Relaxed structures from a DFT study of gaseous Ta(CF3)Cl4; name: tetrachloro(trifluoromethyl)tantalum

They can include metastable forms and fragments. An ion may have rearranged or come apart. Learned potentials proposed many of the starting structures.

The neutral form of Ta(CF3)Cl4 (1 C, 4 Cl, 3 F and 1 Ta atoms, singlet), relaxed in ωB97X-D3(BJ):
9
pbc="F F F"
Ta -0.116 0.378 -0.88
F 1.167 0.033 1.971
C 0.298 -0.538 1.129
F -0.975 -0.26 1.602
F 0.484 -1.857 1.25
Cl 1.388 0.481 -2.554
Cl -0.767 -1.762 -1.359
Cl 0.664 2.252 0.175
Cl -2.143 1.275 -1.334

The cation of Ta(CF3)Cl4 (1 C, 4 Cl, 3 F and 1 Ta atoms, charge +1, doublet), relaxed in ωB97X-D3(BJ):
9
pbc="F F F"
Ta -0.452 -0.402 1.215
F 0.603 -0.62 -2.13
C 0.526 0.468 -1.413
F -0.364 1.313 -1.859
F 1.688 1.02 -1.192
Cl -2.053 -1.007 -0.189
Cl 1.451 -1.502 0.952
Cl -0.214 1.789 1.429
Cl -1.185 -1.06 3.188

The anion of Ta(CF3)Cl4 (1 C, 4 Cl, 3 F and 1 Ta atoms, charge -1, doublet), relaxed in ωB97X-D3(BJ):
9
pbc="F F F"
Ta -0.648 0.473 -0.569
F 1.979 0.057 1.006
C 0.833 -0.664 0.757
F 0.372 -1 2.01
F 1.294 -1.856 0.244
Cl 1.045 0.715 -2.135
Cl -1.945 -1.431 -0.314
Cl -0.575 2.216 0.958
Cl -2.355 1.489 -1.956

The neutral form of Ta(CF3)Cl3 (1 C, 3 Cl, 3 F and 1 Ta atoms, doublet), relaxed in ωB97X-D3(BJ):
8
pbc="F F F"
Ta -0.404 0.201 -0.999
F 0.667 0.981 1.722
C 0.406 -0.143 1.011
F 1.568 -0.838 0.945
F -0.454 -0.881 1.757
Cl -2.366 1.16 -0.401
Cl 1.397 1.243 -1.893
Cl -0.814 -1.724 -2.142

The cation of Ta(CF3)Cl3 (1 C, 3 Cl, 3 F and 1 Ta atoms, charge +1, singlet), relaxed in ωB97X-D3(BJ):
8
pbc="F F F"
Ta 0.065 -0.679 -0.677
F -1.09 0.484 -1.488
C -0.18 1.098 0.994
F 0.266 1.046 2.178
F -0.738 2.214 0.788
Cl 0.212 -2.183 -2.309
Cl 2.199 -0.055 -0.476
Cl -0.733 -1.926 0.99

The anion of Ta(CF3)Cl3 (1 C, 3 Cl, 3 F and 1 Ta atoms, charge -1, triplet), relaxed in ωB97X-D3(BJ):
8
pbc="F F F"
Ta -0.386 0.303 -0.979
F 0.7 0.741 1.831
C 0.388 -0.308 0.989
F 1.55 -1.054 0.946
F -0.473 -1.087 1.737
Cl -2.362 1.513 -0.5
Cl 1.367 1.611 -1.884
Cl -0.784 -1.719 -2.14
